Relaxed structures from a DFT study of the CsCl-type IrAl(110) / 7.9 N atoms per nm² / CsCl-type IrAl(110) junction

They can include metastable forms and reference structures, such as a clean host or a free molecule. Learned potentials proposed many of the starting structures, and made any amorphous part.

The stack (Al50Ir50N5), relaxed in r2SCAN under constraints:
105
Lattice="7.3328 0 0 2.4443 8.6418 0 0 0 33" pbc="T T F"
Ir 3.666 0 6.5
Al 6.111 0.864 6.5
Ir 1.222 1.728 6.5
Al 3.666 2.593 6.5
Ir 6.111 3.457 6.5
Al 1.222 4.321 6.5
Ir 3.666 5.185 6.5
Al 6.111 6.049 6.5
Ir 8.555 6.913 6.5
Al 3.666 7.778 6.5
Ir 0 0 8.617
Al 2.444 0.864 8.617
Ir 4.889 1.728 8.617
Al 7.333 2.593 8.617
Ir 2.444 3.457 8.617
Al 4.889 4.321 8.617
Ir 7.333 5.185 8.617
Al 2.444 6.049 8.617
Ir 4.889 6.913 8.617
Al 7.333 7.778 8.617
Ir 3.662 0.004 10.732
Al 6.114 0.861 10.736
Ir 1.211 1.712 10.741
Al 3.666 2.578 10.727
Ir 6.11 3.437 10.722
Al 1.216 4.297 10.718
Ir 3.659 5.174 10.713
Al 6.094 6.041 10.718
Ir 8.549 6.918 10.723
Al 3.654 7.78 10.727
Ir 2.435 3.406 12.809
Al 4.908 4.266 12.829
Ir 7.306 5.144 12.778
Al 2.426 6.014 12.794
Ir 4.839 6.888 12.815
Al 7.277 7.768 12.822
Al 2.402 0.852 12.89
Ir 4.89 1.7 12.869
Al 7.329 2.574 12.945
Ir 9.757 8.631 12.895
Ir 8.455 6.786 14.746
Ir 3.617 5.06 14.766
Al 6.007 6.076 14.945
Ir 6.005 8.545 14.887
Al 3.795 2.534 15.034
Ir 6.125 3.546 15.05
Al 8.537 4.315 14.982
Al 6.235 0.886 15.123
Ir 1.304 1.779 15.089
Al 3.594 7.835 15.13
N 4.704 1.006 16.226
N 4.061 6.412 16.319
N 9.237 8.035 16.307
Ir 2.594 3.562 16.995
Ir 7.237 5.392 16.973
Al 2.429 6.416 17.206
Al 2.935 1.221 17.334
Al 7.573 3.015 17.312
Al 4.823 4.91 17.329
Ir 5.342 7.478 17.544
Al 7.726 8.261 17.469
Ir 5.207 2.47 17.598
Ir 0.529 0.644 17.672
N 3.116 5.063 18.349
N 8.302 6.56 18.365
Al 1.613 5.045 19.512
Ir 4.176 0.708 19.631
Al 6.58 1.631 19.624
Ir 1.693 2.425 19.56
Al 4.029 3.383 19.584
Ir 6.515 4.159 19.551
Al 6.686 6.739 19.554
Al 4.223 8.507 19.669
Ir 4.268 6.011 19.831
Ir 9.139 7.797 19.868
Al 2.919 1.62 21.736
Al 7.818 3.341 21.692
Ir 2.924 4.2 21.736
Ir 7.838 5.919 21.733
Ir 0.51 0.783 21.814
Ir 5.355 2.466 21.754
Al 5.419 5.043 21.774
Al 2.962 6.797 21.818
Ir 5.421 7.669 21.799
Al 7.814 8.537 21.804
Ir 4.153 0.733 23.876
Al 6.598 1.598 23.876
Ir 1.709 2.462 23.876
Al 4.153 3.326 23.876
Ir 6.598 4.19 23.876
Al 1.709 5.054 23.876
Ir 4.153 5.919 23.876
Al 6.598 6.783 23.876
Ir 9.042 7.647 23.876
Al 4.153 8.511 23.876
Ir 0.487 0.733 25.993
Al 2.931 1.598 25.993
Ir 5.376 2.462 25.993
Al 7.82 3.326 25.993
Ir 2.931 4.19 25.993
Al 5.376 5.054 25.993
Ir 7.82 5.919 25.993
Al 2.931 6.783 25.993
Ir 5.376 7.647 25.993
Al 7.82 8.511 25.993

The stack (Al50Ir50N5), relaxed in r2SCAN under constraints:
105
Lattice="7.3328 0 0 2.4443 8.6418 0 0 0 33" pbc="T T F"
Ir 3.666 0 6.5
Al 6.111 0.864 6.5
Ir 1.222 1.728 6.5
Al 3.666 2.593 6.5
Ir 6.111 3.457 6.5
Al 1.222 4.321 6.5
Ir 3.666 5.185 6.5
Al 6.111 6.049 6.5
Ir 8.555 6.913 6.5
Al 3.666 7.778 6.5
Ir 0 0 8.617
Al 2.444 0.864 8.617
Ir 4.889 1.728 8.617
Al 7.333 2.593 8.617
Ir 2.444 3.457 8.617
Al 4.889 4.321 8.617
Ir 7.333 5.185 8.617
Al 2.444 6.049 8.617
Ir 4.889 6.913 8.617
Al 7.333 7.778 8.617
Ir 3.667 0.001 10.73
Al 6.109 0.862 10.718
Ir 1.223 1.729 10.73
Al 3.665 2.59 10.718
Ir 6.111 3.458 10.73
Al 8.553 4.319 10.718
Ir 3.667 5.186 10.73
Al 6.109 6.047 10.718
Ir 8.555 6.914 10.73
Al 3.665 7.775 10.718
Ir 4.879 1.715 12.821
Ir 2.435 3.444 12.821
Ir 7.324 5.172 12.821
Ir 4.879 6.9 12.821
Ir 9.768 8.629 12.821
Al 2.431 0.844 12.856
Al 7.319 2.573 12.856
Al 4.875 4.301 12.856
Al 2.431 6.029 12.856
Al 7.319 7.758 12.856
Ir 1.218 1.721 14.876
Ir 6.107 3.449 14.876
Ir 3.663 5.178 14.876
Ir 8.551 6.906 14.876
Ir 6.107 8.634 14.876
Al 6.128 0.886 15.006
Al 3.683 2.614 15.007
Al 1.239 4.342 15.007
Al 6.128 6.071 15.007
Al 3.683 7.799 15.007
N 4.549 1.244 16.32
N 2.105 2.972 16.32
N 6.993 4.701 16.32
N 4.549 6.429 16.32
N 9.438 8.158 16.32
Al 6.128 0.887 17.634
Al 3.683 2.615 17.635
Al 1.239 4.344 17.635
Al 6.127 6.072 17.635
Al 3.683 7.801 17.634
Ir 1.218 1.722 17.764
Ir 6.107 3.451 17.764
Ir 3.663 5.179 17.764
Ir 8.551 6.907 17.764
Ir 6.107 8.636 17.764
Al 2.431 0.846 19.785
Ir 4.88 1.717 19.82
Al 7.319 2.575 19.785
Ir 2.435 3.446 19.82
Al 4.875 4.303 19.785
Ir 7.324 5.174 19.82
Al 2.431 6.031 19.785
Ir 4.88 6.902 19.82
Al 7.319 7.76 19.785
Ir 9.768 8.631 19.82
Ir 3.667 0.003 21.911
Al 6.109 0.863 21.923
Ir 1.223 1.731 21.911
Al 3.665 2.592 21.923
Ir 6.111 3.459 21.911
Al 8.553 4.32 21.923
Ir 3.667 5.188 21.911
Al 6.109 6.049 21.923
Ir 8.555 6.916 21.911
Al 3.665 7.777 21.923
Ir 0 0.001 24.024
Al 2.444 0.866 24.024
Ir 4.889 1.73 24.024
Al 7.333 2.594 24.024
Ir 2.444 3.458 24.024
Al 4.889 4.322 24.024
Ir 7.333 5.187 24.024
Al 2.444 6.051 24.024
Ir 4.889 6.915 24.024
Al 7.333 7.779 24.024
Ir 3.666 0.001 26.141
Al 6.111 0.866 26.141
Ir 1.222 1.73 26.141
Al 3.666 2.594 26.141
Ir 6.111 3.458 26.141
Al 1.222 4.322 26.141
Ir 3.666 5.187 26.141
Al 6.111 6.051 26.141
Ir 8.555 6.915 26.141
Al 3.666 7.779 26.141

The stack (Al49Ir49N5), relaxed in r2SCAN under constraints:
103
Lattice="7.3328 0 0 2.4443 8.6418 0 0 0 33" pbc="T T F"
Ir 3.666 0 6.5
Al 6.111 0.864 6.5
Ir 1.222 1.728 6.5
Al 3.666 2.593 6.5
Ir 6.111 3.457 6.5
Al 1.222 4.321 6.5
Ir 3.666 5.185 6.5
Al 6.111 6.049 6.5
Ir 8.555 6.913 6.5
Al 3.666 7.778 6.5
Ir 0 0 8.617
Al 2.444 0.864 8.617
Ir 4.889 1.728 8.617
Al 7.333 2.593 8.617
Ir 2.444 3.457 8.617
Al 4.889 4.321 8.617
Ir 7.333 5.185 8.617
Al 2.444 6.049 8.617
Ir 4.889 6.913 8.617
Al 7.333 7.778 8.617
Al 6.095 0.851 10.732
Ir 1.241 1.746 10.681
Ir 6.081 3.426 10.681
Al 1.227 4.313 10.691
Ir 3.652 5.184 10.744
Al 6.087 6.051 10.729
Ir 8.55 6.905 10.738
Ir 6.115 8.634 10.73
Al 3.674 2.584 10.755
Al 3.668 7.769 10.757
Ir 7.269 5.036 12.669
Ir 7.338 0.038 12.792
Al 2.424 0.853 12.835
Al 7.28 2.55 12.819
Ir 2.397 3.463 12.843
Ir 4.912 6.902 12.843
Ir 4.864 1.692 12.853
Al 4.853 4.318 12.9
Al 2.463 6.112 12.983
Al 7.466 7.688 13.016
N 8.234 6.209 14.116
Ir 1.092 1.672 14.849
Ir 6.034 8.622 14.831
Ir 6.143 3.408 14.866
Al 3.713 2.817 14.998
Al 3.484 7.838 15.024
Al 1.614 4.71 15.127
Al 6.592 6.249 15.109
Ir 4.115 5.422 15.177
Al 6.017 0.718 15.308
N 2.123 3.061 16.095
N 7.298 4.721 16.097
N 4.319 1.389 16.15
N 9.211 7.863 16.267
Al 2.812 1.499 17.288
Al 7.869 3.273 17.266
Al 5.54 4.927 17.282
Al 2.997 6.71 17.333
Ir 5.332 7.48 17.259
Ir 0.447 0.667 17.46
Ir 5.472 2.434 17.499
Ir 3.081 4.264 17.574
Ir 7.925 6.154 17.593
Al 4.239 8.513 19.438
Ir 4.209 0.774 19.516
Al 6.683 1.617 19.499
Ir 1.787 2.495 19.489
Al 4.269 3.346 19.521
Ir 6.71 4.243 19.494
Al 1.794 5.106 19.523
Ir 4.256 5.937 19.543
Al 6.633 6.888 19.479
Ir 9.12 7.7 19.576
Ir 0.576 0.77 21.63
Al 3.012 1.614 21.591
Ir 5.463 2.491 21.621
Al 7.906 3.348 21.608
Ir 3.011 4.205 21.627
Al 5.462 5.083 21.612
Ir 7.888 5.937 21.629
Al 3.004 6.817 21.602
Ir 5.446 7.671 21.626
Al 7.895 8.539 21.612
Ir 4.231 0.757 23.725
Al 6.675 1.621 23.725
Ir 1.786 2.485 23.725
Al 4.231 3.349 23.725
Ir 6.675 4.213 23.725
Al 1.786 5.078 23.725
Ir 4.231 5.942 23.725
Al 6.675 6.806 23.725
Ir 9.119 7.67 23.725
Al 4.231 8.534 23.725
Ir 0.564 0.757 25.842
Al 3.008 1.621 25.842
Ir 5.453 2.485 25.842
Al 7.897 3.349 25.842
Ir 3.008 4.213 25.842
Al 5.453 5.078 25.842
Ir 7.897 5.942 25.842
Al 3.008 6.806 25.842
Ir 5.453 7.67 25.842
Al 7.897 8.534 25.842

The stack (Al49Ir49N5), relaxed in r2SCAN under constraints:
103
Lattice="7.3328 0 0 2.4443 8.6418 0 0 0 33" pbc="T T F"
Ir 3.666 0 6.5
Al 6.111 0.864 6.5
Ir 1.222 1.728 6.5
Al 3.666 2.593 6.5
Ir 6.111 3.457 6.5
Al 1.222 4.321 6.5
Ir 3.666 5.185 6.5
Al 6.111 6.049 6.5
Ir 8.555 6.913 6.5
Al 3.666 7.778 6.5
Ir 0 0 8.617
Al 2.444 0.864 8.617
Ir 4.889 1.728 8.617
Al 7.333 2.593 8.617
Ir 2.444 3.457 8.617
Al 4.889 4.321 8.617
Ir 7.333 5.185 8.617
Al 2.444 6.049 8.617
Ir 4.889 6.913 8.617
Al 7.333 7.778 8.617
Al 6.125 0.861 10.749
Ir 1.229 1.712 10.746
Al 3.667 2.572 10.727
Ir 6.132 3.463 10.692
Al 1.216 4.302 10.738
Ir 3.632 5.14 10.666
Al 6.109 6.04 10.698
Ir 8.534 6.928 10.737
Al 3.638 7.79 10.713
Ir 3.668 0.006 10.761
Ir 4.778 6.778 12.65
Ir 4.952 1.782 12.826
Ir 2.45 3.397 12.817
Al 4.895 4.291 12.82
Ir 7.297 5.188 12.809
Al 2.41 5.993 12.797
Al 7.36 2.599 12.922
Ir 2.459 8.628 12.886
Al 7.228 7.867 13.026
Al 2.507 0.799 13.095
N 5.601 7.977 14.151
Ir 3.645 5.043 14.799
Ir 8.618 6.827 14.833
Al 6.099 1.004 15.048
Al 3.759 2.442 15.013
Ir 6.119 3.643 15.045
Al 8.546 4.4 14.972
Al 6.155 6.351 14.994
Ir 1.246 1.899 15.083
Al 3.791 7.992 15.187
N 4.539 6.471 16.029
N 4.488 0.967 16.13
N 9.267 8.205 16.135
Ir 2.558 3.639 16.973
Al 4.996 4.891 17.146
Al 2.888 1.222 17.212
Ir 7.466 5.624 17.166
Al 7.558 3.074 17.269
Al 7.717 8.207 17.287
Ir 5.257 2.374 17.494
Ir 0.512 0.589 17.562
Ir 5.301 7.444 17.655
N 3.473 4.855 18.289
Al 1.731 5.039 19.213
Ir 4.137 0.686 19.536
Al 6.561 1.564 19.51
Ir 1.672 2.416 19.475
Al 4.075 3.336 19.459
Ir 6.555 4.151 19.519
Al 6.676 6.702 19.532
Ir 9.031 7.611 19.576
Al 4.154 8.514 19.599
Ir 4.181 6.022 19.771
Al 2.915 1.601 21.613
Ir 5.355 2.437 21.638
Al 7.82 3.31 21.584
Ir 2.916 4.182 21.624
Ir 7.819 5.869 21.642
Al 7.808 8.477 21.628
Ir 0.465 0.728 21.674
Al 5.39 5.022 21.668
Al 2.897 6.782 21.696
Ir 5.389 7.657 21.707
Ir 4.141 0.713 23.756
Al 6.586 1.577 23.756
Ir 1.697 2.441 23.756
Al 4.141 3.305 23.756
Ir 6.586 4.169 23.756
Al 1.697 5.033 23.756
Ir 4.141 5.898 23.756
Al 6.586 6.762 23.756
Ir 9.03 7.626 23.756
Al 4.141 8.49 23.756
Ir 0.475 0.713 25.872
Al 2.919 1.577 25.872
Ir 5.364 2.441 25.872
Al 7.808 3.305 25.872
Ir 2.919 4.169 25.872
Al 5.364 5.033 25.872
Ir 7.808 5.898 25.872
Al 2.919 6.762 25.872
Ir 5.364 7.626 25.872
Al 7.808 8.49 25.872

The stack (Al50Ir50N5), relaxed in r2SCAN under constraints:
105
Lattice="7.3328 0 0 2.4443 8.6418 0 0 0 33" pbc="T T F"
Ir 3.666 0 6.5
Al 6.111 0.864 6.5
Ir 1.222 1.728 6.5
Al 3.666 2.593 6.5
Ir 6.111 3.457 6.5
Al 1.222 4.321 6.5
Ir 3.666 5.185 6.5
Al 6.111 6.049 6.5
Ir 8.555 6.913 6.5
Al 3.666 7.778 6.5
Ir 0 0 8.617
Al 2.444 0.864 8.617
Ir 4.889 1.728 8.617
Al 7.333 2.593 8.617
Ir 2.444 3.457 8.617
Al 4.889 4.321 8.617
Ir 7.333 5.185 8.617
Al 2.444 6.049 8.617
Ir 4.889 6.913 8.617
Al 7.333 7.778 8.617
Al 6.108 0.856 10.73
Ir 1.213 1.713 10.733
Al 3.665 2.572 10.719
Ir 6.112 3.444 10.722
Al 8.549 4.304 10.716
Ir 3.657 5.175 10.717
Al 6.094 6.045 10.722
Ir 8.549 6.916 10.726
Al 3.658 7.774 10.723
Ir 6.103 8.636 10.737
Ir 4.875 1.68 12.845
Ir 2.433 3.408 12.796
Al 4.889 4.266 12.824
Ir 7.301 5.142 12.799
Al 2.408 6.02 12.825
Ir 4.836 6.888 12.827
Al 2.391 0.85 12.903
Al 7.335 2.548 12.905
Al 7.285 7.749 12.867
Ir 9.752 8.614 12.869
Ir 3.611 5.069 14.778
Ir 6.089 3.402 14.944
Al 8.543 4.327 14.931
Al 6.032 6.105 14.937
Ir 8.463 6.781 14.863
Ir 5.973 8.559 14.924
Al 6.201 0.885 15.037
Al 3.737 2.549 15.027
Ir 1.297 1.83 15.115
Al 3.616 7.789 15.126
N 4.699 0.994 16.204
N 9.346 8.146 16.195
N 6.354 4.91 16.309
N 4.094 6.394 16.379
Ir 2.5 3.651 16.993
Al 7.465 3.224 17.346
Al 2.846 1.311 17.353
Al 4.87 4.94 17.418
Al 7.77 8.338 17.442
Ir 7.675 5.822 17.504
Al 2.644 6.649 17.496
Ir 5.172 2.444 17.558
Ir 5.341 7.58 17.605
Ir 0.448 0.728 17.671
N 3.224 4.969 18.421
Al 1.645 5.015 19.54
Ir 4.089 0.749 19.635
Al 6.493 1.634 19.62
Ir 1.609 2.445 19.586
Al 3.985 3.399 19.555
Ir 6.482 4.21 19.625
Al 6.59 6.803 19.638
Ir 9.005 7.65 19.668
Al 4.128 8.539 19.659
Ir 4.207 6.067 19.873
Al 2.842 1.626 21.735
Ir 5.282 2.466 21.747
Al 7.749 3.324 21.719
Ir 2.855 4.202 21.744
Ir 7.757 5.908 21.749
Ir 0.395 0.742 21.769
Al 5.33 5.047 21.805
Al 2.85 6.802 21.811
Ir 5.334 7.694 21.815
Al 7.74 8.523 21.764
Ir 4.072 0.734 23.874
Al 6.516 1.598 23.874
Ir 1.628 2.462 23.874
Al 4.072 3.326 23.874
Ir 6.516 4.19 23.874
Al 1.628 5.055 23.874
Ir 4.072 5.919 23.874
Al 6.516 6.783 23.874
Ir 8.961 7.647 23.874
Al 4.072 8.511 23.874
Ir 0.406 0.734 25.991
Al 2.85 1.598 25.991
Ir 5.294 2.462 25.991
Al 7.739 3.326 25.991
Ir 2.85 4.19 25.991
Al 5.294 5.055 25.991
Ir 7.739 5.919 25.991
Al 2.85 6.783 25.991
Ir 5.294 7.647 25.991
Al 7.739 8.511 25.991

The stack (Al49Ir49N5), relaxed in r2SCAN under constraints:
103
Lattice="7.3328 0 0 2.4443 8.6418 0 0 0 33" pbc="T T F"
Ir 3.666 0 6.5
Al 6.111 0.864 6.5
Ir 1.222 1.728 6.5
Al 3.666 2.593 6.5
Ir 6.111 3.457 6.5
Al 1.222 4.321 6.5
Ir 3.666 5.185 6.5
Al 6.111 6.049 6.5
Ir 8.555 6.913 6.5
Al 3.666 7.778 6.5
Ir 0 0 8.617
Al 2.444 0.864 8.617
Ir 4.889 1.728 8.617
Al 7.333 2.593 8.617
Ir 2.444 3.457 8.617
Al 4.889 4.321 8.617
Ir 7.333 5.185 8.617
Al 2.444 6.049 8.617
Ir 4.889 6.913 8.617
Al 7.333 7.778 8.617
Al 6.114 0.86 10.734
Ir 1.223 1.741 10.722
Al 3.674 2.592 10.732
Ir 6.118 3.458 10.738
Al 8.539 4.318 10.712
Ir 3.674 5.201 10.714
Al 6.108 6.039 10.731
Ir 8.532 6.886 10.701
Al 3.662 7.781 10.731
Ir 6.106 8.632 10.72
Ir 4.878 1.711 12.769
Ir 2.388 3.468 12.797
Al 2.426 6.04 12.831
Ir 4.905 6.886 12.845
Al 7.37 7.757 12.843
Ir 2.482 8.599 12.778
Al 2.403 0.891 12.874
Al 4.857 4.291 12.882
Ir 7.294 5.125 12.866
Al 7.343 2.478 13.015
Ir 3.813 0.111 14.836
Al 3.234 2.607 14.919
Ir 3.571 5.175 14.888
Ir 8.603 6.969 14.892
Al 3.912 7.977 14.949
Ir 5.856 3.17 14.954
Al 8.52 4.336 15.021
Al 6.248 6.097 15.008
N 4.732 1.701 15.788
N 2.489 8.161 16.128
N 1.865 2.821 16.243
N 6.981 4.625 16.155
N 4.755 6.36 16.179
Al 7.93 8.558 16.892
Al 3.038 6.733 17.309
Al 7.741 3.348 17.446
Al 5.381 5.018 17.399
Al 2.854 1.667 17.508
Ir 2.903 4.243 17.536
Ir 7.861 6.065 17.537
Ir 5.479 7.874 17.518
Ir 5.323 2.466 17.595
Ir 0.465 0.833 17.668
Al 6.616 6.9 19.545
Ir 4.157 0.83 19.641
Al 6.579 1.697 19.639
Al 4.138 3.428 19.601
Ir 6.589 4.285 19.606
Al 1.717 5.16 19.565
Ir 4.169 6.022 19.568
Ir 9.052 7.745 19.582
Al 4.179 8.596 19.6
Ir 1.688 2.566 19.66
Ir 0.478 0.81 21.724
Al 2.93 1.674 21.715
Ir 5.363 2.549 21.729
Al 7.804 3.416 21.731
Ir 2.917 4.279 21.715
Al 5.359 5.142 21.708
Ir 7.808 6.004 21.695
Al 2.917 6.869 21.686
Ir 5.366 7.716 21.706
Al 7.819 8.588 21.703
Ir 4.14 0.812 23.82
Al 6.584 1.676 23.82
Ir 1.695 2.541 23.82
Al 4.14 3.405 23.82
Ir 6.584 4.269 23.82
Al 1.695 5.133 23.82
Ir 4.14 5.997 23.82
Al 6.584 6.861 23.82
Ir 9.028 7.726 23.82
Al 4.14 8.59 23.82
Ir 0.473 0.812 25.937
Al 2.918 1.676 25.937
Ir 5.362 2.541 25.937
Al 7.806 3.405 25.937
Ir 2.918 4.269 25.937
Al 5.362 5.133 25.937
Ir 7.806 5.997 25.937
Al 2.918 6.861 25.937
Ir 5.362 7.726 25.937
Al 7.806 8.59 25.937

The stack (Al49Ir49N5), relaxed in r2SCAN under constraints:
103
Lattice="7.3328 0 0 2.4443 8.6418 0 0 0 33" pbc="T T F"
Ir 3.666 0 6.5
Al 6.111 0.864 6.5
Ir 1.222 1.728 6.5
Al 3.666 2.593 6.5
Ir 6.111 3.457 6.5
Al 1.222 4.321 6.5
Ir 3.666 5.185 6.5
Al 6.111 6.049 6.5
Ir 8.555 6.913 6.5
Al 3.666 7.778 6.5
Ir 0 0 8.617
Al 2.444 0.864 8.617
Ir 4.889 1.728 8.617
Al 7.333 2.593 8.617
Ir 2.444 3.457 8.617
Al 4.889 4.321 8.617
Ir 7.333 5.185 8.617
Al 2.444 6.049 8.617
Ir 4.889 6.913 8.617
Al 7.333 7.778 8.617
Ir 3.671 0 10.728
Al 6.101 0.853 10.729
Ir 1.236 1.738 10.673
Al 3.671 2.6 10.749
Ir 6.089 3.42 10.689
Al 1.229 4.324 10.693
Ir 3.659 5.195 10.741
Al 6.088 6.05 10.734
Ir 8.557 6.911 10.733
Al 3.664 7.756 10.75
Ir 7.281 5.077 12.669
Ir 0.02 0.049 12.788
Al 2.439 0.869 12.824
Al 7.321 2.587 12.831
Ir 2.438 3.467 12.782
Ir 4.874 6.923 12.846
Ir 4.881 1.707 12.864
Al 4.878 4.353 12.904
Al 7.379 7.746 12.939
Al 2.42 6.025 13.223
N 8.127 6.391 14.055
Ir 3.558 0.012 14.875
Ir 1.188 1.75 14.857
Al 3.753 2.907 14.891
Ir 6.179 3.39 14.926
Al 6.194 0.775 15.026
Al 3.614 7.876 15.009
Al 6.654 6.142 15.144
Ir 4.198 5.439 15.234
N 7.28 4.593 16.137
N 9.391 7.936 16.148
N 2.488 2.677 16.201
N 4.78 0.88 16.308
Al 8.074 3.105 17.08
Al 3.103 1.277 17.306
Al 5.499 4.795 17.347
Al 2.942 6.587 17.259
Ir 5.384 7.319 17.307
Al 7.925 8.183 17.395
Ir 0.605 0.607 17.498
Ir 5.549 2.353 17.548
Ir 3.081 4.143 17.579
Ir 7.906 5.735 17.662
Al 6.759 1.467 19.537
Ir 1.849 2.323 19.543
Al 4.288 3.197 19.54
Al 4.292 8.354 19.483
Ir 4.279 0.593 19.551
Ir 6.736 4.046 19.6
Al 1.862 4.911 19.61
Ir 4.282 5.788 19.588
Al 6.672 6.674 19.56
Ir 9.165 7.511 19.594
Ir 0.611 0.578 21.67
Al 3.044 1.448 21.652
Ir 5.497 2.304 21.667
Al 7.955 3.167 21.662
Ir 3.064 4.031 21.686
Al 5.505 4.91 21.662
Ir 7.943 5.768 21.688
Al 3.063 6.634 21.675
Ir 5.498 7.507 21.675
Al 7.945 8.361 21.673
Ir 4.278 0.58 23.78
Al 6.722 1.444 23.78
Ir 1.834 2.309 23.78
Al 4.278 3.173 23.78
Ir 6.722 4.037 23.78
Al 1.834 4.901 23.78
Ir 4.278 5.765 23.78
Al 6.722 6.629 23.78
Ir 9.167 7.494 23.78
Al 4.278 8.358 23.78
Ir 0.612 0.58 25.896
Al 3.056 1.444 25.896
Ir 5.5 2.309 25.896
Al 7.944 3.173 25.896
Ir 3.056 4.037 25.896
Al 5.5 4.901 25.896
Ir 7.944 5.765 25.896
Al 3.056 6.629 25.896
Ir 5.5 7.494 25.896
Al 7.944 8.358 25.896

The stack (Al50Ir50N5), relaxed in r2SCAN under constraints:
105
Lattice="7.3328 0 0 2.4443 8.6418 0 0 0 33" pbc="T T F"
Ir 3.666 0 6.5
Al 6.111 0.864 6.5
Ir 1.222 1.728 6.5
Al 3.666 2.593 6.5
Ir 6.111 3.457 6.5
Al 1.222 4.321 6.5
Ir 3.666 5.185 6.5
Al 6.111 6.049 6.5
Ir 8.555 6.913 6.5
Al 3.666 7.778 6.5
Ir 0 0 8.617
Al 2.444 0.864 8.617
Ir 4.889 1.728 8.617
Al 7.333 2.593 8.617
Ir 2.444 3.457 8.617
Al 4.889 4.321 8.617
Ir 7.333 5.185 8.617
Al 2.444 6.049 8.617
Ir 4.889 6.913 8.617
Al 7.333 7.778 8.617
Al 6.122 0.849 10.735
Ir 1.217 1.704 10.732
Al 3.667 2.571 10.711
Ir 6.114 3.443 10.701
Al 8.549 4.316 10.713
Ir 3.659 5.19 10.711
Al 6.094 6.064 10.728
Ir 8.558 6.938 10.729
Ir 6.103 8.634 10.739
Al 3.663 7.781 10.759
Ir 7.324 5.194 12.747
Ir 4.897 1.697 12.81
Al 7.367 2.557 12.846
Ir 2.447 3.42 12.758
Al 4.901 4.297 12.76
Al 2.388 6.059 12.826
Al 2.439 0.842 12.927
Ir 4.852 6.914 12.873
Al 7.274 7.777 12.906
Ir 9.749 8.624 12.946
Ir 3.623 5.087 14.678
Ir 6.177 3.561 14.766
Ir 8.397 6.777 14.902
Ir 1.305 1.819 15.004
Al 3.928 2.501 15.027
Al 8.52 4.376 14.987
Ir 5.996 8.548 15.023
Al 6.271 0.934 15.197
Al 5.992 6.066 15.159
Al 3.613 7.768 15.232
N 2.598 3.495 15.911
N 4.692 1.233 16.282
N 9.312 8.038 16.369
N 4.154 6.202 16.456
N 6.247 3.939 16.828
Al 2.575 6.501 17.542
Al 7.677 8.308 17.506
Al 2.853 1.368 17.579
Al 4.917 4.934 17.712
Ir 7.541 5.616 17.734
Ir 5.293 7.528 17.715
Ir 0.448 0.657 17.836
Al 7.659 3.059 17.752
Ir 2.668 3.873 17.972
Ir 5.222 2.347 18.061
Al 6.406 6.593 19.812
Ir 8.874 7.452 19.793
Al 4.015 8.299 19.833
Ir 3.994 0.52 19.866
Al 6.457 1.376 19.912
Al 1.478 4.877 19.892
Ir 3.948 5.737 19.928
Ir 1.521 2.241 19.991
Al 3.945 3.137 19.979
Ir 6.399 4.014 19.98
Ir 0.287 0.496 22.01
Al 2.752 1.37 22.01
Ir 5.186 2.244 22.027
Al 7.629 3.119 22.026
Ir 2.732 3.991 22.038
Al 5.178 4.863 22.027
Ir 7.628 5.73 22.006
Al 2.724 6.585 22.003
Ir 5.186 7.442 21.999
Al 7.627 8.295 21.979
Ir 3.957 0.521 24.121
Al 6.401 1.385 24.121
Ir 1.512 2.249 24.121
Al 3.957 3.113 24.121
Ir 6.401 3.977 24.121
Al 1.512 4.841 24.121
Ir 3.957 5.706 24.121
Al 6.401 6.57 24.121
Ir 8.845 7.434 24.121
Al 3.957 8.298 24.121
Ir 0.29 0.521 26.238
Al 2.734 1.385 26.238
Ir 5.179 2.249 26.238
Al 7.623 3.113 26.238
Ir 2.734 3.977 26.238
Al 5.179 4.841 26.238
Ir 7.623 5.706 26.238
Al 2.734 6.57 26.238
Ir 5.179 7.434 26.238
Al 7.623 8.298 26.238
